Relaxed structures from a DFT study of interstitial C near the interface of SiO2 on the polar faces of 4H-SiC

They can include metastable forms and reference structures, such as a clean host or a free molecule. Learned potentials proposed many of the starting structures, and made any amorphous part.

A periodic cell (C92H8O63Si120, net moment 2 μB), relaxed in r2SCAN:
283
Lattice="11.0972 0 0 -0.4268 11.089 0 -0.8096 0.6209 25.9901" pbc="T T T"
C 4.073 4.637 0.493
C 4.94 1.637 0.63
C 3.183 7.627 0.612
C 10.864 0.108 0.742
C 7.973 1.04 0.714
C 1.897 2.382 0.739
C 0.983 5.302 0.711
C 6.171 6.865 0.681
C 8.29 9.025 0.685
C 2.328 10.559 0.737
C 10.025 3.051 0.764
C 7.045 3.892 0.754
C 9.196 6.069 0.795
C 0.195 8.289 0.785
C 5.315 9.816 0.765
Si 3.635 2.9 1.217
Si 2.766 5.856 1.155
Si 7.046 10.32 1.249
Si 6.608 2.176 1.322
Si 5.752 5.133 1.276
Si 7.866 7.322 1.336
Si 4.89 8.086 1.316
Si 1.907 8.819 1.325
Si 4.044 11.043 1.341
Si 1.471 0.66 1.358
Si 0.617 3.579 1.363
Si 8.751 4.321 1.365
Si -0.213 6.587 1.419
Si 9.996 9.499 1.361
Si 9.648 1.362 1.47
C 3.631 2.901 3.141
C 2.764 5.847 3.109
C 1.482 0.667 3.239
C 6.612 2.154 3.209
C 0.632 3.61 3.241
C 8.752 4.365 3.234
C 5.742 5.116 3.175
C 7.888 7.322 3.22
C 4.892 8.072 3.2
C 1.916 8.806 3.215
C 10.014 9.522 3.245
C 7.049 10.311 3.17
C 4.047 11.036 3.218
C 9.623 1.385 3.303
C -0.207 6.576 3.273
Si 6.186 0.428 3.831
Si 3.197 1.179 3.832
Si 8.328 2.639 3.847
Si 5.323 3.392 3.813
Si 2.352 4.131 3.799
Si 7.451 5.596 3.838
Si 4.461 6.343 3.81
Si 1.51 7.074 3.839
Si 6.604 8.573 3.823
Si 3.619 9.304 3.844
Si 0.228 1.896 3.901
Si 10.461 4.848 3.871
Si 9.594 7.806 3.876
Si 0.632 10.028 3.867
Si 8.739 10.752 3.881
C 6.187 0.42 5.72
C 3.197 1.174 5.733
C 8.345 2.645 5.712
C 5.329 3.386 5.71
C 2.354 4.134 5.709
C 7.454 5.598 5.732
C 4.465 6.347 5.719
C 1.507 7.076 5.738
C 6.6 8.568 5.726
C 3.618 9.298 5.736
C 0.225 1.899 5.777
C 10.464 4.856 5.75
C 9.596 7.81 5.761
C 0.634 10.032 5.767
C 8.736 10.759 5.766
Si 6.643 2.155 6.291
Si 3.619 2.901 6.347
Si 8.751 4.369 6.348
Si 5.738 5.112 6.349
Si 4.047 11.018 6.349
Si 1.501 0.671 6.397
Si 9.604 1.402 6.365
Si 0.656 3.633 6.369
Si 2.776 5.845 6.378
Si -0.202 6.582 6.363
Si 7.874 7.33 6.356
Si 4.894 8.071 6.368
Si 1.92 8.799 6.383
Si 10.021 9.535 6.393
Si 7.023 10.283 6.384
C 6.68 2.16 8.129
C 9.608 1.398 8.239
C 3.621 2.886 8.242
C 8.758 4.373 8.226
C 5.729 5.114 8.241
C -0.2 6.588 8.241
C 7.865 7.337 8.235
C 4.041 11.019 8.24
C 1.497 0.672 8.296
C 0.663 3.632 8.251
C 2.772 5.836 8.285
C 4.89 8.075 8.272
C 1.917 8.799 8.278
C 10.017 9.539 8.281
C 7.016 10.289 8.285
Si 4.985 1.676 8.698
Si 10.053 3.116 8.841
Si 7.023 3.875 8.802
Si 9.174 6.125 8.822
Si 7.906 0.929 8.884
Si 1.926 2.404 8.93
Si 4.039 4.585 8.93
Si 1.06 5.349 8.913
Si 6.163 6.835 8.89
Si 3.193 7.563 8.923
Si 0.203 8.304 8.903
Si 8.296 9.052 8.904
Si 5.301 9.807 8.934
Si 2.348 10.525 8.922
Si -0.647 11.269 8.907
C 5.341 1.762 10.437
C 10.03 3.11 10.707
C 7.037 3.915 10.659
C 9.165 6.143 10.675
C 7.965 0.911 10.809
C 1.823 2.425 10.847
C 1.038 5.348 10.83
C 6.149 6.827 10.792
C 3.18 7.556 10.838
C 0.167 8.283 10.798
C 8.275 9.05 10.801
C 2.272 10.461 10.818
C -0.653 11.264 10.802
C 4.017 4.571 10.861
C 5.275 9.805 10.861
Si 8.75 4.394 11.107
Si 1.464 0.665 11.428
C 4.389 1.514 11.396
Si 6.796 2.224 11.405
Si 5.761 5.08 11.398
Si -0.27 6.565 11.412
Si 7.867 7.303 11.396
Si 1.854 8.758 11.442
Si 9.998 9.541 11.405
Si 7.008 10.296 11.448
Si 9.629 1.421 11.454
Si 0.552 3.639 11.47
Si 2.747 5.838 11.482
Si 4.888 8.052 11.487
Si 3.4 2.974 11.693
Si 3.892 10.831 11.661
C 8.72 4.342 12.833
C 1.466 0.673 13.294
C 6.587 2.168 13.341
C 5.793 5.071 13.28
C -0.311 6.529 13.32
C 7.878 7.269 13.297
C 1.849 8.776 13.326
C 9.996 9.557 13.277
C 7.002 10.278 13.339
C 9.572 1.45 13.438
C 0.527 3.63 13.436
C 2.749 5.853 13.396
C 4.896 8.034 13.438
C 3.499 2.961 13.622
C 3.973 10.893 13.552
Si 7.61 5.434 13.81
Si 8.334 2.876 13.888
Si 10.164 4.792 13.878
Si 4.527 6.279 13.946
Si 1.387 7.064 13.937
Si 9.572 7.814 13.865
Si 0.595 10.037 13.912
Si 8.71 10.777 13.941
Si 6.146 0.414 13.976
Si 3.135 1.133 14.042
Si 0.205 1.873 14.017
Si 5.322 3.408 13.978
Si 6.64 8.521 13.981
Si 2.179 4.217 14.135
Si 3.521 9.16 14.118
C 8.683 4.402 15.161
H 1.231 7.133 15.386
O 9.514 7.95 15.497
O 6.08 0.489 15.593
O 5.545 3.607 15.609
O 4.752 6.128 15.577
O 6.968 8.571 15.615
O 0.635 10.203 15.561
O 8.716 10.525 15.576
O 2.923 1.008 15.669
O 0.401 1.653 15.68
O 1.848 4.53 15.728
O 3.273 8.861 15.717
Si 8.467 9.016 16.15
H 8.651 4.434 16.247
Si 1.487 0.53 16.266
Si 5.153 4.877 16.539
H 10.385 1.78 17.108
Si 6.211 0.762 17.164
Si 2.349 5.109 17.16
O 2.412 6.719 17.2
Si 3.049 8.209 17.191
O 7.439 1.792 17.347
O 3.829 4.497 17.388
O 6.224 5.271 17.678
O 8.74 8.971 17.718
O 4.874 1.467 17.766
O 4.524 8.157 17.834
O 6.046 10.404 17.866
O 1.184 11.492 17.866
O 10.011 1.553 17.972
O 2.07 9.095 18.126
Si 8.598 2.167 18.406
O 1.473 4.55 18.396
O 8.706 3.79 18.532
O 8.939 6.496 18.72
Si 5.561 9.068 18.656
Si 8.379 8.002 18.958
Si 1.458 10.325 18.982
O 6.767 8.074 19.062
Si 4.542 2.21 19.173
O 2.974 2.571 19.323
Si 5.859 5.042 19.28
O 5.458 3.489 19.451
Si 8.689 5.09 19.501
Si 1.867 3.669 19.709
O 0.041 10.021 19.678
O 8.155 1.459 19.793
H 4.807 5.937 19.752
O 4.839 9.555 20.002
O 7.211 5.241 20.149
O 2.489 10.676 20.205
O 4.971 1.155 20.311
O 0.511 2.971 20.256
O 9.022 8.607 20.298
O 9.793 4.877 20.655
Si 4.046 10.764 20.696
Si 10.071 9.704 20.845
O 2.43 4.625 20.921
Si 8.655 1.179 21.297
Si -0.539 3.613 21.327
O 9.246 11.005 21.34
O 9.485 2.499 21.755
O 1.057 6.707 21.752
O -0.24 9.036 22.092
O 7.335 0.932 22.218
Si 1.641 5.255 22.196
O 4.508 10.662 22.246
O 0.386 4.242 22.525
Si 0.198 7.645 22.757
Si 5.616 11.521 23.078
O 9.969 6.799 23.19
O 2.524 5.529 23.525
O 5.224 1.576 23.836
O 1.146 7.923 24.045
O 8.838 4.465 24.086
O 4.102 3.706 24.205
O 2.622 1.587 24.35
O 9.788 2.037 24.307
O 5.088 5.991 24.297
O 3.946 8.182 24.253
O 6.688 8.248 24.258
O 2.4 10.118 24.318
O 8.714 10.381 24.314
O 6.164 10.652 24.312
O 0.009 11.23 24.313
Si 9.598 5.88 24.459
Si 3.685 5.182 24.602
Si 4.072 2.212 24.74
Si 5.332 7.515 24.803
Si 2.452 8.563 24.754
Si 7.327 9.669 24.823
Si 1.507 11.318 24.886
Si 9.644 11.625 24.87
Si 8.812 3.124 25.029
O 7.462 2.138 25.304
O -0.085 5.668 25.271
O 8.56 6.776 25.337
H 1.005 3.014 25.633
H 6.266 4.504 25.649
H -0.636 8.864 25.68
H 4.471 10.445 25.663

A periodic cell (C92H8O63Si120, charge +1, net moment 1 μB), relaxed in r2SCAN:
283
Lattice="11.0972 0 0 -0.4268 11.089 0 -0.8096 0.6209 25.9901" pbc="T T T"
C 4.062 4.617 0.491
C 4.929 1.617 0.626
C 3.171 7.605 0.606
C 10.849 0.09 0.74
C 7.961 1.02 0.713
C 1.884 2.363 0.738
C 0.971 5.282 0.708
C 6.161 6.842 0.676
C 8.277 9.005 0.68
C 2.315 10.539 0.733
C 10.013 3.031 0.765
C 7.034 3.87 0.755
C 9.182 6.046 0.797
C 0.179 8.267 0.78
C 5.304 9.795 0.759
Si 2.754 5.834 1.146
Si 3.624 2.88 1.209
Si 7.035 10.299 1.242
Si 6.596 2.155 1.318
Si 5.741 5.111 1.27
Si 7.854 7.301 1.331
Si 4.88 8.062 1.304
Si 1.891 8.796 1.312
Si 4.032 11.022 1.331
Si 1.456 0.64 1.351
Si 0.604 3.559 1.36
Si 8.738 4.298 1.368
Si -0.227 6.565 1.415
Si 9.982 9.479 1.353
Si 9.634 1.343 1.47
C 3.619 2.879 3.141
C 2.75 5.823 3.106
C 1.465 0.648 3.236
C 6.597 2.131 3.211
C 0.617 3.588 3.244
C 8.736 4.338 3.246
C 5.732 5.091 3.175
C 7.876 7.299 3.22
C 4.882 8.045 3.19
C 1.898 8.781 3.203
C 9.999 9.501 3.242
C 7.037 10.289 3.168
C 4.033 11.011 3.214
C 9.603 1.367 3.31
C -0.224 6.551 3.273
Si 6.174 0.406 3.823
Si 3.181 1.158 3.819
Si 5.311 3.368 3.811
Si 2.337 4.107 3.793
Si 7.439 5.574 3.837
Si 4.449 6.317 3.799
Si 1.495 7.049 3.827
Si 6.592 8.551 3.814
Si 3.603 9.271 3.817
Si 0.21 1.876 3.9
Si 8.303 2.613 3.861
Si 10.445 4.823 3.874
Si 9.581 7.785 3.871
Si 0.618 10.006 3.856
Si 8.726 10.732 3.877
C 6.171 0.395 5.72
C 3.182 1.15 5.726
C 8.307 2.616 5.747
C 5.316 3.362 5.718
C 2.338 4.108 5.712
C 7.443 5.577 5.739
C 4.456 6.314 5.713
C 1.49 7.047 5.731
C 6.59 8.548 5.725
C 3.6 9.251 5.703
C 0.201 1.879 5.785
C 10.444 4.829 5.762
C 9.585 7.79 5.761
C 0.623 10.012 5.761
C 8.725 10.739 5.768
Si 6.6 2.123 6.324
Si 3.608 2.879 6.335
Si 5.732 5.088 6.348
Si 4.883 8.037 6.343
Si 4.026 10.964 6.291
Si 1.483 0.653 6.385
Si 9.58 1.379 6.377
Si 0.641 3.609 6.373
Si 8.731 4.344 6.361
Si 2.763 5.822 6.365
Si -0.217 6.559 6.358
Si 7.865 7.312 6.352
Si 1.904 8.77 6.36
Si 10.011 9.517 6.386
Si 7.016 10.264 6.377
C 6.593 2.117 8.216
C 3.621 2.867 8.248
C -0.214 6.566 8.243
C 7.863 7.324 8.238
C 4.013 10.921 8.155
C 1.483 0.663 8.293
C 9.573 1.384 8.265
C 0.656 3.611 8.266
C 8.733 4.343 8.25
C 5.73 5.091 8.25
C 2.762 5.817 8.276
C 4.886 8.033 8.25
C 1.9 8.767 8.26
C 10.011 9.529 8.28
C 7.013 10.276 8.287
Si 4.878 1.544 8.656
Si 6.997 3.843 8.837
Si 9.163 6.105 8.826
Si 7.864 0.92 8.922
Si 1.935 2.392 8.932
Si 10.046 3.099 8.855
Si 4.039 4.588 8.915
Si 1.054 5.336 8.909
Si 6.167 6.815 8.884
Si 3.186 7.547 8.904
Si 0.192 8.287 8.892
Si 8.296 9.043 8.901
Si 5.307 9.751 8.88
Si 2.322 10.491 8.874
Si -0.663 11.262 8.908
C 4.788 1.243 10.437
C 10.062 3.104 10.728
C 7.024 3.9 10.705
C 9.17 6.14 10.685
C 4.036 4.665 10.848
C 1.051 5.352 10.831
C 6.175 6.83 10.791
C 3.186 7.578 10.823
C 0.178 8.295 10.79
C 8.292 9.067 10.803
C 5.319 9.738 10.809
C 2.284 10.483 10.784
C -0.659 11.287 10.808
C 7.865 0.957 10.865
C 1.944 2.426 10.871
Si 8.773 4.389 11.134
Si 1.483 0.683 11.428
C 5.013 2.161 11.35
Si 5.782 5.118 11.422
Si -0.257 6.574 11.411
Si 7.886 7.318 11.4
Si 1.866 8.778 11.427
Si 10.012 9.555 11.408
Si 9.61 1.436 11.481
Si 0.604 3.638 11.483
Si 2.744 5.884 11.48
Si 4.904 8.031 11.472
Si 7.014 10.294 11.459
Si 3.962 10.803 11.477
Si 6.824 2.309 11.654
Si 3.481 3.107 11.725
C 8.75 4.348 12.866
C 1.488 0.694 13.284
C 5.82 5.096 13.309
C -0.279 6.56 13.314
C 7.904 7.289 13.297
C 1.878 8.82 13.303
C 10.019 9.576 13.279
C 7.024 10.294 13.347
C 0.567 3.651 13.439
C 2.774 5.886 13.396
C 4.919 8.07 13.416
C 4.03 11.018 13.375
C 9.606 1.469 13.467
C 6.692 2.216 13.549
C 3.547 2.992 13.635
Si 7.652 5.463 13.833
Si 10.212 4.831 13.883
Si 1.417 7.106 13.929
Si 9.597 7.837 13.87
Si 0.615 10.064 13.909
Si 6.188 0.437 14.007
Si 3.158 1.164 14.004
Si 0.244 1.894 14.022
Si 8.418 2.916 13.996
Si 4.548 6.322 13.959
Si 6.664 8.539 13.983
Si 8.737 10.792 13.959
Si 5.368 3.455 14.073
Si 2.206 4.253 14.148
Si 3.555 9.229 14.052
C 8.768 4.47 15.199
H 1.25 7.198 15.374
O 9.534 7.964 15.499
O 5.996 0.398 15.611
O 2.977 0.977 15.625
O 4.776 6.205 15.586
O 6.983 8.572 15.613
O 0.65 10.226 15.555
O 8.726 10.529 15.587
O 0.466 1.69 15.676
O 5.547 3.692 15.688
O 1.883 4.57 15.732
O 3.323 8.966 15.661
Si 8.478 9.018 16.162
Si 1.532 0.548 16.258
H 8.762 4.535 16.284
Si 5.163 4.983 16.594
H 10.42 1.828 17.137
O 2.412 6.804 17.138
Si 3.08 8.285 17.139
Si 6.21 0.743 17.17
Si 2.35 5.191 17.167
O 7.446 1.776 17.291
O 3.833 4.61 17.427
O 6.23 5.372 17.73
O 8.735 8.962 17.727
O 4.881 1.46 17.77
O 4.55 8.192 17.785
O 1.631 0.447 17.856
O 6.089 10.41 17.891
O 10.005 1.559 17.966
O 2.112 9.167 18.082
Si 8.581 2.163 18.384
O 1.472 4.626 18.396
O 8.673 3.786 18.515
O 8.921 6.483 18.706
Si 5.569 9.078 18.663
Si 8.373 7.989 18.967
Si 1.465 10.358 18.973
O 6.763 8.079 19.09
Si 4.548 2.229 19.165
O 2.985 2.62 19.273
Si 5.867 5.066 19.325
O 5.482 3.502 19.411
Si 8.686 5.079 19.498
O 0.046 10.018 19.648
Si 1.875 3.707 19.689
O 8.13 1.449 19.766
H 4.811 5.935 19.834
O 4.804 9.571 19.979
O 0.528 2.982 20.221
O 7.226 5.237 20.186
O 2.474 10.707 20.209
O 4.952 1.183 20.319
O 9.044 8.582 20.295
O 9.809 4.865 20.629
Si 4.034 10.784 20.694
Si 10.081 9.697 20.826
O 2.438 4.638 20.917
Si 8.65 1.168 21.269
Si -0.527 3.6 21.302
O 9.241 10.994 21.303
O 9.495 2.483 21.718
O 1.044 6.699 21.749
O -0.232 9.036 22.079
O 7.339 0.926 22.205
Si 1.636 5.251 22.193
O 4.509 10.664 22.236
O 0.39 4.224 22.508
Si 0.185 7.639 22.751
Si 5.62 11.517 23.07
O 9.955 6.795 23.191
O 2.512 5.524 23.525
O 5.227 1.569 23.834
O 1.13 7.911 24.044
O 8.83 4.447 24.083
O 4.082 3.688 24.199
O 3.936 8.16 24.25
O 2.617 1.565 24.345
O 9.772 2.018 24.298
O 5.081 5.968 24.295
O 6.677 8.23 24.253
O 2.394 10.099 24.315
O 8.708 10.358 24.311
O 6.161 10.64 24.302
O -0.002 11.215 24.31
Si 9.585 5.866 24.454
Si 3.674 5.166 24.597
Si 4.065 2.195 24.732
Si 2.442 8.543 24.746
Si 5.324 7.494 24.796
Si 7.318 9.651 24.815
Si 1.498 11.299 24.878
Si 9.632 11.608 24.863
Si 8.801 3.106 25.024
O 7.453 2.119 25.307
O -0.099 5.649 25.27
O 8.543 6.749 25.34
H 0.992 2.997 25.632
H 6.258 4.483 25.65
H -0.657 8.838 25.675
H 4.462 10.425 25.657

A periodic cell (C92H8O63Si120, charge -2), relaxed in r2SCAN:
283
Lattice="11.0972 0 0 -0.4268 11.089 0 -0.8096 0.6209 25.9901" pbc="T T T"
C 4.064 4.636 0.48
C 4.931 1.634 0.612
C 3.173 7.624 0.599
C 10.85 0.104 0.731
C 7.963 1.036 0.702
C 1.884 2.38 0.723
C 7.036 3.89 0.74
C 0.973 5.299 0.705
C 6.165 6.861 0.666
C 8.28 9.02 0.675
C 5.306 9.812 0.748
C 2.316 10.557 0.722
C 10.013 3.049 0.755
C 9.184 6.064 0.79
C 0.18 8.283 0.771
Si 3.623 2.898 1.207
Si 2.755 5.854 1.152
Si 7.036 10.315 1.247
Si 6.6 2.174 1.313
Si 5.744 5.13 1.271
Si 7.856 7.318 1.337
Si 4.884 8.081 1.307
Si 1.891 8.814 1.314
Si 4.035 11.038 1.33
Si 1.458 0.658 1.352
Si 0.604 3.574 1.361
Si 8.738 4.318 1.367
Si -0.225 6.582 1.419
Si 9.985 9.494 1.361
Si 9.635 1.359 1.468
C 3.619 2.902 3.119
C 2.752 5.848 3.093
C 1.466 0.665 3.223
C 6.602 2.151 3.188
C 0.614 3.605 3.229
C 8.739 4.361 3.23
C 5.734 5.115 3.16
C 7.878 7.318 3.215
C 4.887 8.063 3.178
C 1.898 8.801 3.191
C 10.002 9.518 3.238
C 7.041 10.306 3.156
C 4.035 11.03 3.197
C 9.609 1.381 3.295
C -0.222 6.57 3.267
Si 6.179 0.426 3.82
Si 3.182 1.178 3.818
Si 5.314 3.39 3.803
Si 2.333 4.132 3.789
Si 7.441 5.593 3.844
Si 4.452 6.338 3.809
Si 1.496 7.072 3.838
Si 6.592 8.57 3.826
Si 3.604 9.286 3.818
Si 0.213 1.893 3.907
Si 8.314 2.634 3.854
Si 10.447 4.842 3.881
Si 9.583 7.804 3.882
Si 0.623 10.026 3.867
Si 8.728 10.75 3.887
C 6.179 0.418 5.69
C 3.184 1.176 5.697
C 8.328 2.64 5.711
C 5.32 3.389 5.682
C 2.329 4.142 5.675
C 7.446 5.597 5.732
C 4.458 6.338 5.71
C 1.491 7.075 5.73
C 6.591 8.568 5.723
C 3.6 9.263 5.679
C 0.206 1.897 5.778
C 10.446 4.851 5.755
C 9.586 7.81 5.76
C 0.627 10.033 5.758
C 8.726 10.758 5.763
Si 6.617 2.153 6.298
Si 3.602 2.918 6.312
Si 4.029 10.979 6.28
Si 1.497 0.675 6.402
Si 9.581 1.4 6.39
Si 0.647 3.629 6.381
Si 8.733 4.359 6.37
Si 5.731 5.103 6.358
Si 2.763 5.843 6.375
Si -0.214 6.578 6.373
Si 7.864 7.33 6.368
Si 4.883 8.066 6.371
Si 1.914 8.798 6.386
Si 10.014 9.538 6.401
Si 7.009 10.289 6.395
C 6.618 2.163 8.128
C 4.016 10.939 8.086
C 3.607 2.93 8.161
C 8.737 4.358 8.245
C 5.732 5.111 8.243
C -0.212 6.584 8.246
C 7.863 7.338 8.241
C 1.493 0.683 8.291
C 9.565 1.397 8.263
C 0.663 3.623 8.26
C 2.763 5.844 8.273
C 4.889 8.069 8.265
C 1.911 8.804 8.275
C 10.014 9.545 8.281
C 7.008 10.297 8.286
Si 4.88 1.607 8.609
Si 6.988 3.839 8.836
Si 9.162 6.112 8.835
Si 7.816 0.945 8.938
Si 1.976 2.398 8.941
Si 10.05 3.106 8.858
Si 4.037 4.592 8.911
Si 1.06 5.344 8.912
Si 6.157 6.832 8.899
Si 3.191 7.572 8.923
Si 0.207 8.308 8.905
Si 8.29 9.063 8.911
Si 5.286 9.835 8.936
Si 2.375 10.555 8.922
Si -0.657 11.283 8.917
C 4.815 1.173 10.219
C 10.06 3.096 10.725
C 6.991 3.822 10.703
C 9.16 6.11 10.688
C 4.027 4.611 10.838
C 1.051 5.342 10.825
C 6.168 6.801 10.8
C 3.188 7.563 10.836
C 0.188 8.288 10.796
C 8.297 9.051 10.805
C 2.306 10.49 10.828
C -0.66 11.284 10.812
C 7.856 0.941 10.869
C 1.946 2.419 10.865
C 5.317 9.726 10.857
Si 8.73 4.343 11.131
Si 1.505 0.672 11.428
Si 5.769 5.062 11.41
Si -0.258 6.561 11.402
Si 7.878 7.299 11.395
Si 1.891 8.794 11.444
Si 10.017 9.549 11.402
Si 9.586 1.426 11.472
C 4.907 1.788 11.536
Si 0.619 3.618 11.472
Si 2.762 5.845 11.468
Si 4.905 8.035 11.49
Si 6.997 10.28 11.457
Si 4.032 11.009 11.468
Si 6.646 2.197 11.644
Si 3.58 2.97 11.697
C 8.742 4.327 12.864
C 1.496 0.679 13.298
C 5.819 5.068 13.315
C -0.281 6.541 13.308
C 7.904 7.273 13.299
C 1.876 8.784 13.327
C 10.021 9.563 13.281
C 0.567 3.634 13.438
C 2.773 5.856 13.39
C 4.915 8.029 13.443
C 7.023 10.274 13.355
C 9.608 1.454 13.463
C 4.016 10.913 13.496
C 6.702 2.187 13.585
C 3.549 2.972 13.656
Si 7.648 5.441 13.826
Si 10.209 4.809 13.869
Si 1.42 7.074 13.92
Si 9.599 7.819 13.857
Si 0.626 10.045 13.904
Si 8.731 10.781 13.946
Si 6.161 0.406 14.015
Si 3.192 1.131 14.008
Si 0.243 1.875 14.009
Si 8.399 2.889 13.985
Si 4.544 6.287 13.952
Si 6.655 8.521 13.975
Si 5.366 3.411 14.057
Si 2.225 4.212 14.127
Si 3.556 9.199 14.084
C 8.784 4.461 15.192
H 1.253 7.129 15.371
O 9.54 7.947 15.498
O 4.735 6.162 15.601
O 6.984 8.55 15.622
O 0.654 10.206 15.563
O 8.733 10.517 15.589
O 5.63 11.431 15.649
O 2.964 0.995 15.654
O 0.435 1.665 15.686
O 5.551 3.655 15.696
O 1.888 4.541 15.733
O 3.294 8.874 15.704
Si 8.48 9.003 16.137
Si 1.527 0.538 16.241
H 8.789 4.54 16.276
Si 5.148 4.936 16.581
H 10.403 1.759 17.082
Si 6.211 0.725 17.179
Si 2.35 5.137 17.159
O 2.394 6.748 17.221
Si 3.061 8.227 17.164
O 7.435 1.769 17.335
O 3.834 4.562 17.457
O 6.213 5.338 17.734
O 8.727 8.952 17.718
O 4.88 1.457 17.777
O 4.529 8.16 17.838
O 1.2 11.511 17.855
O 10.019 1.573 17.954
O 6.064 10.412 17.966
O 2.099 9.117 18.126
Si 8.596 2.159 18.38
O 1.464 4.559 18.392
O 8.68 3.781 18.538
O 8.924 6.483 18.729
Si 5.552 9.056 18.688
Si 8.369 7.993 18.956
Si 1.467 10.343 18.962
O 6.761 8.067 19.11
Si 4.552 2.209 19.171
O 2.986 2.579 19.326
Si 5.853 5.049 19.318
O 5.471 3.486 19.46
Si 8.676 5.077 19.506
Si 1.871 3.675 19.693
O 0.048 10.028 19.664
O 8.165 1.45 19.777
H 4.805 5.92 19.843
O 4.802 9.522 20.033
O 7.213 5.229 20.187
O 2.477 10.696 20.209
O 4.974 1.15 20.314
O 0.522 2.965 20.251
O 9.037 8.595 20.29
O 9.797 4.864 20.647
Si 4.034 10.762 20.699
Si 10.079 9.7 20.825
O 2.427 4.628 20.916
Si 8.657 1.17 21.279
Si -0.533 3.602 21.316
O 9.247 10.995 21.328
O 9.491 2.486 21.743
O 1.041 6.699 21.743
O -0.235 9.034 22.079
O 7.335 0.929 22.202
Si 1.636 5.252 22.189
O 4.497 10.671 22.251
O 0.386 4.232 22.518
Si 0.188 7.641 22.749
Si 5.615 11.529 23.07
O 9.955 6.8 23.184
O 2.516 5.534 23.515
O 5.228 1.593 23.821
O 1.139 7.915 24.033
O 8.834 4.459 24.072
O 4.08 3.705 24.186
O 3.936 8.179 24.24
O 6.673 8.253 24.241
O 2.623 1.574 24.328
O 9.78 2.035 24.298
O 5.078 5.989 24.278
O 2.382 10.11 24.3
O 8.705 10.379 24.302
O 6.161 10.659 24.302
O -0.001 11.234 24.299
Si 9.585 5.878 24.454
Si 3.675 5.183 24.598
Si 4.065 2.212 24.73
Si 2.443 8.558 24.748
Si 5.324 7.512 24.795
Si 7.318 9.669 24.819
Si 1.498 11.314 24.876
Si 9.635 11.623 24.866
Si 8.805 3.121 25.024
O 7.457 2.134 25.289
O -0.098 5.673 25.261
O 8.537 6.764 25.327
H 0.987 3.012 25.619
H 6.263 4.506 25.636
H 4.466 10.44 25.647
H -0.661 8.855 25.667
